Relaxed structures from a DFT study of Ti on Hf's site in a stack of monoclinic HfO2(010) between TiN(001) electrodes

They can include metastable forms and reference structures, such as a clean host or a free molecule. Learned potentials proposed many of the starting structures, and made any amorphous part.

A periodic cell (Hf55N60O112Ti61, net moment 1 μB), relaxed in HSE06:
288
Lattice="10.59 0 0 3.6134 10.0883 0 0.1023 0.1834 29.9502" pbc="T T T"
Ti 3.303 1.355 0.044
N 10.062 4.474 0.021
Ti 3.909 5.829 0.016
Ti 10.385 6.565 0.003
Ti 8.659 9.081 0.029
N 6.58 9.475 0.047
N 9.415 0.23 0.097
Ti 7.377 0.65 0.056
N 5.301 1.076 0.094
Ti 9.679 2.356 0.11
Ti 5.721 3.179 0.091
Ti 1.476 4.122 0.104
Ti 8.035 4.892 0.054
N 5.958 5.298 0.063
N 12.419 6.15 0.054
Ti 6.282 7.39 0.067
N 10.714 8.651 0.099
Ti 4.475 9.805 0.102
Ti 12.696 8.238 0.213
N 7.377 0.669 2.142
N 3.269 1.496 2.086
Ti 1.218 1.921 2.116
N 9.749 2.361 2.132
Ti 7.696 2.782 2.139
N 5.639 3.189 2.112
Ti 3.577 3.631 2.083
N 1.525 4.019 2.126
Ti 10.076 4.473 2.121
N 8.008 4.876 2.118
Ti 5.957 5.295 2.136
N 3.9 5.707 2.107
N 10.374 6.554 2.139
Ti 8.319 6.977 2.142
N 6.275 7.376 2.124
Ti 4.234 7.789 2.113
N 8.622 9.067 2.14
N 4.512 9.904 2.13
Ti 9.42 0.275 2.177
Ti 5.316 1.066 2.179
Ti 12.417 6.101 2.163
N 12.735 8.233 2.156
Ti 10.643 8.642 2.187
Ti 6.598 9.466 2.154
N 9.433 0.245 4.233
N 5.325 1.085 4.238
Ti 3.259 1.513 4.225
N 1.215 1.921 4.199
Ti 9.749 2.347 4.211
N 7.694 2.77 4.237
Ti 5.645 3.212 4.173
N 3.586 3.599 4.207
Ti 1.521 4.037 4.195
N 10.063 4.449 4.249
N 5.953 5.281 4.227
N 12.432 6.126 4.247
Ti 6.256 7.362 4.248
N 4.207 7.8 4.222
N 6.571 9.487 4.234
Ti 4.495 9.892 4.22
Ti 7.405 0.677 4.282
Ti 8.013 4.864 4.264
Ti 3.904 5.699 4.258
Ti 10.37 6.541 4.304
N 8.321 6.964 4.253
Ti 12.739 8.232 4.254
N 10.682 8.657 4.266
Ti 8.64 9.041 4.257
Ti 9.452 0.252 6.306
Ti 5.318 1.117 6.29
N 3.269 1.498 6.313
Ti 1.244 1.947 6.26
N 9.75 2.344 6.316
Ti 7.664 2.781 6.327
Ti 3.589 3.584 6.307
N 1.537 4.017 6.324
N 8 4.858 6.346
Ti 5.949 5.253 6.332
N 3.894 5.694 6.33
Ti 12.418 6.109 6.349
N 10.377 6.545 6.344
N 6.263 7.364 6.327
Ti 4.219 7.784 6.31
N 12.745 8.231 6.327
N 8.631 9.078 6.341
Ti 6.596 9.474 6.34
N 4.525 9.904 6.307
N 7.387 0.668 6.358
N 5.629 3.185 6.364
Ti 10.067 4.446 6.395
Ti 8.331 6.949 6.381
Ti 10.652 8.644 6.385
N 1.231 1.929 8.338
Ti 10.425 6.524 8.348
Ti 12.847 8.298 8.345
Ti 8.61 9.175 8.346
Ti 4.512 9.925 8.342
N 9.465 0.243 8.446
Ti 7.396 0.801 8.384
N 5.333 1.082 8.424
Ti 3.256 1.526 8.364
Ti 9.821 2.255 8.355
N 7.671 2.767 8.434
N 3.546 3.579 8.425
Ti 1.559 3.956 8.37
Ti 7.914 4.737 8.38
Ti 3.915 5.665 8.37
Ti 6.18 7.352 8.352
N 4.211 7.798 8.38
N 5.937 5.257 8.517
N 12.437 6.155 8.523
N 8.355 6.954 8.522
N 10.668 8.671 8.521
N 6.576 9.449 8.511
Ti 5.555 3.151 8.643
N 10.057 4.423 8.563
O 3.207 1.32 10.41
O 9.929 2.239 10.439
O 4.513 9.887 10.421
O 7.729 0.621 10.509
O 3.858 5.661 10.452
O 6.385 7.305 10.476
O 12.649 8.338 10.528
O 5.219 3.352 10.577
O 12.112 4.226 10.566
O 7.991 4.912 10.559
O 10.442 6.566 10.637
Hf 8.338 6.882 10.682
Hf 10.649 8.94 10.682
O 8.578 8.968 10.653
Hf 6.417 9.484 10.746
Hf 10.011 4.136 10.753
Hf 12.63 6.291 10.841
Hf 9.707 0.325 11.154
Hf 5.684 5.248 11.289
Hf 3.208 3.011 11.407
O 5.265 6.691 12.605
O 1.657 2.67 12.687
O 10.949 8.965 12.74
O 9.695 4.193 12.78
O 4.133 4.28 12.8
O 12.582 6.129 12.818
O 8.538 6.819 12.828
O 6.297 9.354 12.808
O 9.338 1.388 12.901
O 4.183 1.729 12.883
O 6.747 4.283 12.884
O 3.339 9.111 12.853
Hf 4.811 8.082 13.806
Hf 10.722 2.742 13.864
Hf 5.436 3.038 13.892
Hf 9.901 7.823 14.002
Hf 8.236 5.03 14.13
Hf 3.739 0.288 14.266
Hf 2.889 5.198 14.311
Hf 12.718 9.99 14.302
O 5.549 1.197 14.881
O 9.961 6.114 14.931
O 10.748 1.052 14.982
O 4.481 6.287 15.013
O 8.588 8.853 15.146
O 1.491 3.831 15.207
O 6.824 3.786 15.343
O 5.989 8.908 15.345
O 9.424 3.719 15.356
O 4.193 3.756 15.383
O 11.252 8.769 15.353
O 3.33 8.747 15.47
O 7.28 6.27 15.568
O 8.165 1.159 15.691
O 2.809 1.274 15.675
O 12.548 6.239 15.775
Hf 6.473 0.164 16.393
Hf 5.591 5.207 16.384
Hf 1.116 0.124 16.507
Hf 10.885 5.107 16.467
Hf 7.318 7.923 16.812
Hf 2.846 2.928 16.904
Hf 8.189 2.888 16.859
Hf 12.623 7.911 16.918
O 6.453 1.841 17.515
O 1.14 1.893 17.515
O 5.641 6.906 17.514
O 10.873 6.875 17.535
O 8.753 9.303 17.775
O 1.683 4.334 17.927
O 4.321 4.296 17.887
O 9.595 4.251 17.892
O 3.472 9.329 17.949
O 6.953 4.293 17.954
O 6.128 9.334 17.96
O 11.399 9.329 17.982
O 3.813 1.849 18.314
O 9.081 1.823 18.325
O 8.251 6.873 18.295
O 2.967 6.877 18.368
Ti 10.764 2.849 19.013
Hf 5.547 2.92 19.002
Hf 4.686 7.924 19.039
Hf 9.958 7.94 18.991
Hf 3.784 0.121 19.424
Hf 9.08 0.147 19.45
Hf 8.27 5.112 19.429
Hf 2.94 5.122 19.451
O 5.526 1.168 20.1
O 10.777 1.212 20.131
O 4.678 6.19 20.112
O 9.958 6.222 20.114
O 6.837 3.746 20.476
O 1.559 3.758 20.479
O 5.957 8.828 20.462
O 8.603 8.828 20.529
O 11.244 8.817 20.495
O 4.202 3.76 20.569
O 9.458 3.762 20.578
O 3.319 8.819 20.559
O 2.883 1.152 20.912
O 7.3 6.203 20.877
O 12.626 6.215 20.921
O 8.155 1.159 20.977
Hf 10.9 5.118 21.535
Hf 6.429 0.139 21.603
Hf 1.111 0.179 21.567
Hf 5.626 5.14 21.589
Hf 2.889 2.866 22.022
Hf 7.314 7.911 21.978
Hf 12.613 7.937 22.005
Hf 8.241 2.869 22.1
O 1.179 1.864 22.716
O 10.941 6.825 22.746
O 5.595 6.882 22.704
O 6.474 1.801 22.834
O 9.626 4.339 23.048
O 3.445 9.402 23.045
O 6.953 4.248 23.11
O 1.755 4.258 23.12
O 4.328 4.281 23.11
O 6.131 9.334 23.073
O 8.737 9.339 23.087
O 11.403 9.301 23.12
O 8.261 6.866 23.435
O 3.758 1.836 23.605
O 9.284 1.834 23.563
O 2.97 6.966 23.572
Hf 4.709 8.112 24.127
Hf 10.894 3.044 24.213
Hf 9.951 7.9 24.156
Hf 5.471 2.899 24.263
Hf 3.009 5.22 24.537
Hf 8.184 5.154 24.592
Hf 7.365 10.078 24.602
Hf 12.608 10.109 24.637
O 5.205 1.249 25.536
O 11.888 4.837 25.495
O 4.731 6.594 25.544
O 6.811 3.916 25.617
O 9.623 6.354 25.595
O 8.572 8.73 25.607
O 11.148 8.888 25.569
O 5.871 9.067 25.614
O 0.947 1.901 25.687
O 9.382 3.788 25.653
O 4.16 4.001 25.748
O 3.311 8.894 25.676
O 7.98 1.34 25.797
Hf 10.005 10.149 26.633
Hf 6.029 5.433 26.908
Hf 10.539 4.87 27.043
Hf 7.918 2.87 27.225
Hf 8.49 7.266 27.226
Hf 4.615 8.177 27.155
Hf 1.16 1.842 27.668
Hf 3.719 3.764 27.798
O 8.121 5.065 27.762
O 6.442 7.36 27.774
O 3.188 1.832 27.872
O 9.876 2.803 27.921
O 5.835 3.529 27.921
O 1.64 4.038 27.922
O 4.138 5.93 27.89
O 10.372 6.647 27.962
O 8.919 9.144 28.013
O 4.504 9.991 27.973
O 7.321 1.088 28.086
N 4.282 7.996 29.831
N 1.289 2.063 29.932
N 7.807 2.974 29.929
N 3.691 3.798 29.917
N 8.424 7.15 29.922
